Relaxed structures: GaAlTe2

In GaAlTe2, every Te atom was replaced by S or Se. Each began in the structure of GaAlTe2, and the atoms and the lattice relaxed within its symmetry.

GaAlTe2 (P-6m2), relaxed in HSE06+D3 (VASP):
{"group": "P-6m2", "cell": {"a": 4.074, "c": 17.413}, "sites": [["Al", "2g", 0, 0, 0.4266], ["Ga", "2i", "2/3", "1/3", 0.0702], ["Te", "2h", "1/3", "2/3", 0.1423], ["Te", "2i", "2/3", "1/3", 0.3544]]}

GaAlTe2 (P-6m2), relaxed in LDA (our DFT code):
{"group": "P-6m2", "cell": {"a": 4.029, "c": 16.63}, "sites": [["Al", "2g", 0, 0, 0.4236], ["Ga", "2i", "2/3", "1/3", 0.0721], ["Te", "2h", "1/3", "2/3", 0.1475], ["Te", "2i", "2/3", "1/3", 0.3468]]}

GaAlTe2 (P-6m2), relaxed in vdW-DF2 (VASP):
{"group": "P-6m2", "cell": {"a": 4.269, "c": 17.689}, "sites": [["Al", "2g", 0, 0, 0.4267], ["Ga", "2i", "2/3", "1/3", 0.0718], ["Te", "2h", "1/3", "2/3", 0.145], ["Te", "2i", "2/3", "1/3", 0.3554]]}

GaAlS2 (P-6m2), relaxed in HSE06+D3 (VASP):
{"group": "P-6m2", "cell": {"a": 3.565, "c": 16.013}, "sites": [["Al", "2g", 0, 0, 0.4193], ["Ga", "2i", "2/3", "1/3", 0.0766], ["S", "2h", "1/3", "2/3", 0.1438], ["S", "2i", "2/3", "1/3", 0.3544]]}

GaAlS2 (P-6m2), relaxed in rVV10 (VASP):
{"group": "P-6m2", "cell": {"a": 3.631, "c": 15.613}, "sites": [["Al", "2g", 0, 0, 0.4169], ["Ga", "2i", "2/3", "1/3", 0.0794], ["S", "2h", "1/3", "2/3", 0.1498], ["S", "2i", "2/3", "1/3", 0.35]]}

GaAlS2 (P-6m2), relaxed in r2SCAN+D3(BJ) (our DFT code):
{"group": "P-6m2", "cell": {"a": 3.568, "c": 15.686}, "sites": [["Al", "2g", 0, 0, 0.4176], ["Ga", "2i", "2/3", "1/3", 0.0776], ["S", "2h", "1/3", "2/3", 0.146], ["S", "2i", "2/3", "1/3", 0.3513]]}

GaAlS2 (P-6m2), relaxed in LDA (our DFT code):
{"group": "P-6m2", "cell": {"a": 3.526, "c": 15.388}, "sites": [["Al", "2g", 0, 0, 0.4165], ["Ga", "2i", "2/3", "1/3", 0.0783], ["S", "2h", "1/3", "2/3", 0.1487], ["S", "2i", "2/3", "1/3", 0.3473]]}

GaAlS2 (P-6m2), relaxed in vdW-DF2 (VASP):
{"group": "P-6m2", "cell": {"a": 3.707, "c": 15.979}, "sites": [["Al", "2g", 0, 0, 0.4186], ["Ga", "2i", "2/3", "1/3", 0.079], ["S", "2h", "1/3", "2/3", 0.1478], ["S", "2i", "2/3", "1/3", 0.3551]]}

GaAlSe2 (P-6m2), relaxed in rVV10 (VASP):
{"group": "P-6m2", "cell": {"a": 3.833, "c": 16.197}, "sites": [["Al", "2g", 0, 0, 0.4202], ["Ga", "2i", "2/3", "1/3", 0.0765], ["Se", "2h", "1/3", "2/3", 0.1501], ["Se", "2i", "2/3", "1/3", 0.349]]}

GaAlSe2 (P-6m2), relaxed in vdW-DF2 (VASP):
{"group": "P-6m2", "cell": {"a": 3.923, "c": 16.672}, "sites": [["Al", "2g", 0, 0, 0.4221], ["Ga", "2i", "2/3", "1/3", 0.0759], ["Se", "2h", "1/3", "2/3", 0.1475], ["Se", "2i", "2/3", "1/3", 0.3544]]}

GaAlSe2 (P-6m2), held on the lattice of GaAlTe2, relaxed in HSE06+D3 (VASP):
{"group": "P-6m2", "cell": {"a": 4.074, "c": 17.413}, "sites": [["Al", "2g", 0, 0, 0.4262], ["Ga", "2i", "2/3", "1/3", 0.071], ["Se", "2h", "1/3", "2/3", 0.1293], ["Se", "2i", "2/3", "1/3", 0.3694]]}

GaAlSe2 (P-6m2), held on the lattice of GaAlTe2, relaxed in rVV10 (VASP):
{"group": "P-6m2", "cell": {"a": 4.163, "c": 17.043}, "sites": [["Al", "2g", 0, 0, 0.4236], ["Ga", "2i", "2/3", "1/3", 0.0741], ["Se", "2h", "1/3", "2/3", 0.136], ["Se", "2i", "2/3", "1/3", 0.3638]]}

GaAlSe2 (P-6m2), held on the lattice of GaAlTe2, relaxed in LDA (our DFT code):
{"group": "P-6m2", "cell": {"a": 4.029, "c": 16.634}, "sites": [["Al", "2g", 0, 0, 0.4231], ["Ga", "2i", "2/3", "1/3", 0.0731], ["Se", "2h", "1/3", "2/3", 0.1341], ["Se", "2i", "2/3", "1/3", 0.3625]]}

GaAlSe2 (P-6m2), held on the lattice of GaAlTe2, relaxed in vdW-DF2 (VASP):
{"group": "P-6m2", "cell": {"a": 4.269, "c": 17.686}, "sites": [["Al", "2g", 0, 0, 0.4259], ["Ga", "2i", "2/3", "1/3", 0.0733], ["Se", "2h", "1/3", "2/3", 0.1331], ["Se", "2i", "2/3", "1/3", 0.3693]]}
